Relaxed structures: I41/amd Sn(110) on Fd-3m PrMg2(111)

8 cells of Sn(110) on 3 of PrMg2(111), with [001] along [10-1]; the film is strained by −3.3% and −3.6% in the plane and +3.1% along its normal. The learned potential PET-MAD placed the film on the substrate, for up to three pairs of terminations. DFT then relaxed up to 6 Å on each side of the interface, with the rest of the substrate held and the rest of the film rigid, and the same atoms of each slab alone.

The interface (Mg36Pr18Sn48), relaxed in r2SCAN+rVV10:
102
Lattice="6.1441 0 0 -3.072 15.9627 0 0 0 40.32" pbc="T T F"
Mg 1.529 0.885 7.37
Mg 4.587 0.884 7.369
Mg 3.059 3.533 7.373
Mg 1.515 6.205 7.369
Mg 4.601 6.206 7.37
Mg -0.013 8.854 7.373
Mg -1.557 11.526 7.369
Mg 1.529 11.527 7.37
Mg 3.059 14.175 7.373
Pr -0.014 3.541 9.181
Pr 3.058 8.862 9.181
Pr -0.014 14.183 9.181
Mg 3.067 1.768 9.836
Mg -0.005 7.089 9.836
Mg 3.067 12.41 9.836
Pr 6.138 0.003 10.382
Pr 3.066 5.324 10.382
Pr -0.006 10.645 10.382
Mg 3.072 0 12.326
Mg 1.536 2.661 12.326
Mg 4.608 2.661 12.326
Mg 0 5.321 12.326
Mg -1.536 7.981 12.326
Mg 1.536 7.981 12.326
Mg 3.072 10.642 12.326
Mg -1.536 13.302 12.326
Mg 1.536 13.302 12.326
Pr 0 0 14.207
Pr 3.072 5.321 14.207
Pr 0 10.642 14.207
Mg 0 3.547 14.834
Mg 3.072 8.868 14.834
Mg 0 14.189 14.834
Pr 3.061 1.755 15.401
Pr 0.004 7.086 15.387
Pr 3.061 12.41 15.427
Mg 1.541 4.426 17.304
Mg 4.625 4.426 17.305
Mg -1.563 9.744 17.346
Mg 1.561 9.745 17.347
Mg -0.017 12.438 17.316
Mg -0.015 1.779 17.35
Mg 3.092 7.11 17.374
Mg -1.552 15.072 17.391
Mg 1.517 15.083 17.379
Pr 3.042 1.707 19.098
Pr 0.042 7.077 19.218
Pr 3.041 12.526 19.201
Mg -0.023 10.637 19.648
Mg 3.12 5.241 19.739
Mg 6.101 0.056 19.904
Pr 0.032 3.678 20.46
Pr 3.115 8.758 20.873
Pr -0.049 14.344 21.398
Sn 4.465 1.54 22.03
Sn 0.053 8.807 22.024
Sn -1.626 11.445 21.97
Sn 1.545 11.456 21.954
Sn 1.534 1.458 22.066
Sn 1.63 5.967 22.123
Sn 4.676 5.998 22.122
Sn 3.03 14.123 22.246
Sn 1.483 3.703 24.141
Sn 4.561 3.745 24.14
Sn -1.399 15.591 24.341
Sn 1.63 15.741 24.366
Sn 1.571 7.813 24.494
Sn 4.59 7.888 24.488
Sn 0.006 12.246 24.518
Sn 3.091 11.782 24.688
Sn -0.572 9.902 26.53
Sn 2.066 1.754 26.605
Sn 5.146 1.823 26.615
Sn 1.041 5.718 26.577
Sn 4.128 5.752 26.595
Sn 2.438 9.773 26.697
Sn -1.934 13.835 26.696
Sn 1.191 13.907 26.745
Sn 1.702 3.821 28.756
Sn 4.774 3.821 28.756
Sn 0.166 7.812 28.756
Sn 3.238 7.812 28.756
Sn -1.37 11.802 28.756
Sn 1.702 11.802 28.756
Sn -2.906 15.793 28.756
Sn 0.166 15.793 28.756
Sn 0.935 1.826 30.935
Sn 4.007 1.826 30.935
Sn -0.601 5.816 30.935
Sn 2.471 5.816 30.935
Sn 0.935 9.807 30.935
Sn 4.007 9.807 30.935
Sn -0.601 13.798 30.935
Sn 2.471 13.798 30.935
Sn 0.161 3.822 33.007
Sn 3.233 3.822 33.007
Sn -1.375 7.812 33.007
Sn 1.697 7.812 33.007
Sn 0.161 11.803 33.007
Sn 3.233 11.803 33.007
Sn -1.375 15.794 33.007
Sn 1.697 15.794 33.007

The strained slab of I41/amd Sn(110) alone (Sn48), relaxed in r2SCAN+rVV10:
48
Lattice="6.1441 0 0 -3.072 15.9627 0 0 0 24" pbc="T T F"
Sn 0.246 1.485 6.675
Sn 3.317 1.484 6.676
Sn 1.782 5.476 6.676
Sn 4.854 5.476 6.676
Sn 0.252 9.467 6.676
Sn 3.324 9.467 6.676
Sn -1.285 13.458 6.676
Sn 1.786 13.458 6.676
Sn 0.151 3.626 8.695
Sn 3.223 3.626 8.695
Sn -1.379 7.617 8.697
Sn 1.693 7.617 8.697
Sn 0.155 11.608 8.697
Sn 3.227 11.608 8.697
Sn -1.385 15.599 8.697
Sn 1.687 15.599 8.696
Sn 1.918 1.661 10.93
Sn 4.99 1.661 10.93
Sn 0.375 5.651 10.931
Sn 3.447 5.651 10.931
Sn -1.156 9.642 10.931
Sn 1.916 9.642 10.931
Sn 0.384 13.633 10.93
Sn 3.456 13.633 10.931
Sn 1.594 3.769 13.038
Sn 4.666 3.769 13.038
Sn 0.058 7.76 13.038
Sn 3.13 7.76 13.038
Sn -1.478 11.751 13.038
Sn 1.594 11.751 13.038
Sn -3.014 15.741 13.038
Sn 0.058 15.741 13.038
Sn 0.827 1.774 15.217
Sn 3.899 1.774 15.217
Sn -0.709 5.765 15.217
Sn 2.363 5.765 15.217
Sn 0.827 9.755 15.217
Sn 3.899 9.755 15.217
Sn -0.709 13.746 15.217
Sn 2.363 13.746 15.217
Sn 0.053 3.77 17.289
Sn 3.125 3.77 17.289
Sn -1.483 7.761 17.289
Sn 1.589 7.761 17.289
Sn 0.053 11.751 17.289
Sn 3.125 11.751 17.289
Sn -1.483 15.742 17.289
Sn 1.589 15.742 17.289

The interface (Mg36Pr18Sn48), relaxed in r2SCAN+rVV10:
102
Lattice="6.1441 0 0 -3.072 15.9627 0 0 0 40.32" pbc="T T F"
Pr 3.063 1.764 7.264
Pr -0.009 7.085 7.264
Pr 3.063 12.406 7.264
Mg 3.065 5.316 7.599
Mg -0.007 10.637 7.599
Mg 3.065 15.957 7.599
Pr 0.002 3.548 8.367
Pr 3.074 8.869 8.367
Pr 0.002 14.19 8.367
Mg 1.535 0.886 10.215
Mg 4.605 0.883 10.22
Mg 3.073 3.546 10.215
Mg 1.533 6.204 10.22
Mg 4.607 6.207 10.215
Mg 0.001 8.867 10.215
Mg -1.539 11.525 10.22
Mg 1.535 11.528 10.215
Mg 3.073 14.187 10.215
Pr 0 3.547 12.113
Pr 3.072 8.868 12.113
Pr 0 14.189 12.113
Mg 3.072 1.774 12.74
Mg 0 7.095 12.74
Mg 3.072 12.415 12.74
Pr 0 0 13.367
Pr 3.072 5.321 13.367
Pr 0 10.642 13.367
Mg 3.072 0 15.248
Mg 1.536 2.661 15.248
Mg 4.608 2.661 15.248
Mg 0 5.321 15.248
Mg -1.536 7.981 15.248
Mg 1.536 7.981 15.248
Mg 3.072 10.642 15.248
Mg -1.536 13.302 15.248
Mg 1.536 13.302 15.248
Pr 0.008 0.008 17.06
Pr 3.062 5.287 17.137
Pr -0.015 10.646 17.091
Mg -0.013 3.595 17.729
Mg 3.056 8.858 17.699
Mg 0.001 14.238 17.803
Pr -0.018 7.046 18.316
Pr 3.081 12.475 18.333
Pr 3.089 1.808 18.727
Mg 0.032 1.72 19.895
Mg -1.543 9.77 20.073
Mg 1.471 9.759 20.08
Mg 3.05 7.135 20.21
Mg -0.013 12.339 20.227
Mg 1.502 4.472 20.317
Mg 1.613 15.098 20.273
Mg 4.559 4.47 20.386
Mg -1.482 15.081 20.445
Sn -0.085 6.938 21.489
Sn 3.066 12.635 21.517
Sn 1.681 1.822 22.175
Sn 4.569 1.828 22.184
Sn 3 9.484 22.572
Sn -0.083 10.094 22.631
Sn 2.845 5.649 22.733
Sn 0.361 13.932 22.7
Sn 1.126 3.79 24.41
Sn -0.307 7.699 24.402
Sn 3.433 11.857 24.409
Sn 1.996 15.815 24.431
Sn 4.317 3.781 24.462
Sn -1.165 15.824 24.477
Sn 2.717 7.645 24.831
Sn 0.396 11.937 24.839
Sn 3.385 1.761 26.548
Sn 0.314 1.821 26.715
Sn 4.692 5.747 26.721
Sn -1.234 13.822 26.738
Sn 1.574 5.666 26.786
Sn 0.109 9.732 26.789
Sn 3.237 9.805 26.77
Sn 1.893 13.866 26.765
Sn -0.64 3.772 28.863
Sn 2.432 3.772 28.863
Sn 0.896 7.763 28.863
Sn 3.968 7.763 28.863
Sn -0.64 11.753 28.863
Sn 2.432 11.753 28.863
Sn -2.176 15.744 28.863
Sn 0.896 15.744 28.863
Sn 1.665 1.777 31.043
Sn 4.737 1.777 31.043
Sn 0.129 5.767 31.043
Sn 3.201 5.767 31.043
Sn -1.407 9.758 31.043
Sn 1.665 9.758 31.043
Sn 0.129 13.749 31.043
Sn 3.201 13.749 31.043
Sn 0.891 3.773 33.115
Sn 3.963 3.773 33.115
Sn -0.645 7.763 33.115
Sn 2.427 7.763 33.115
Sn -2.181 11.754 33.115
Sn 0.891 11.754 33.115
Sn -0.645 15.745 33.115
Sn 2.427 15.745 33.115
